Relaxed surfaces of HoCoSn (Pnma)

Miller indices refer to the conventional cell with roughly a = 7.1 Å, b = 4.5 Å, c = 7.4 Å. A slab's termination, or an adsorbate's site, needn't be the most stable one. Unless it was free, the lattice is the bulk crystal's, which may come from another functional.

A (101) slab (8 Co, 8 Ho and 8 Sn atoms, net moment 1.8 μB), relaxed in r2SCAN:
24
Lattice="4.5692 0 0 0 10.4076 0 0 0 23.7906" pbc="T T F"
Sn 1.142 4.573 7.639
Ho 1.142 1.391 7.817
Ho 3.427 6.755 7.913
Co 3.427 9.962 8.297
Sn 1.142 8.773 8.625
Co 3.427 4.012 8.832
Co 1.142 6.335 9.681
Sn 3.427 1.601 9.887
Co 1.142 0.415 10.478
Ho 1.142 3.544 10.704
Sn 3.427 5.744 10.9
Ho 3.427 8.966 10.898
Ho 1.142 6.547 12.893
Sn 1.142 9.77 12.891
Ho 3.427 1.561 13.086
Co 3.427 4.69 13.313
Sn 1.142 3.505 13.904
Co 3.427 9.178 14.11
Co 1.142 1.094 14.959
Sn 3.427 6.74 15.166
Co 1.142 5.551 15.494
Ho 1.142 8.758 15.878
Ho 3.427 3.715 15.974
Sn 3.427 0.532 16.151

A (201) slab (16 Co, 16 Ho and 16 Sn atoms), relaxed in r2SCAN:
48
Lattice="4.5692 0 0 0 16.5488 0 0 0 28.5713" pbc="T T F"
Sn 1.142 1.654 7.7
Co 3.427 0.788 8.634
Ho 3.427 3.664 8.574
Sn 3.427 14.705 8.682
Ho 3.427 11.692 8.98
Co 1.142 13.509 9.394
Sn 1.142 5.356 9.855
Co 3.427 6.613 9.879
Ho 1.142 8.481 9.997
Co 1.142 2.729 10.163
Ho 1.142 16.241 10.177
Sn 1.142 11.501 10.987
Sn 3.427 1.766 11.096
Co 3.427 10.673 11.809
Ho 3.427 13.597 11.796
Ho 3.427 4.841 12.087
Sn 3.427 8.048 12.068
Co 1.142 6.741 12.251
Co 3.427 16.503 13.027
Ho 1.142 1.84 13.232
Sn 1.142 15.198 13.245
Ho 1.142 9.604 13.463
Co 1.142 12.554 13.474
Sn 1.142 4.956 14.225
Sn 3.427 11.593 14.347
Co 3.427 3.995 15.098
Ho 3.427 6.945 15.108
Sn 3.427 1.35 15.326
Ho 3.427 14.709 15.339
Co 1.142 0.046 15.545
Co 3.427 9.808 16.32
Sn 1.142 8.501 16.503
Ho 1.142 11.707 16.484
Ho 1.142 2.952 16.775
Co 1.142 5.876 16.762
Sn 1.142 14.783 17.475
Sn 3.427 5.048 17.584
Ho 3.427 0.308 18.394
Co 3.427 13.82 18.408
Ho 3.427 8.068 18.574
Co 1.142 9.936 18.692
Sn 3.427 11.193 18.717
Co 3.427 3.039 19.177
Ho 1.142 4.856 19.591
Sn 1.142 1.844 19.889
Co 1.142 15.76 19.937
Ho 1.142 12.885 19.997
Sn 3.427 14.895 20.871
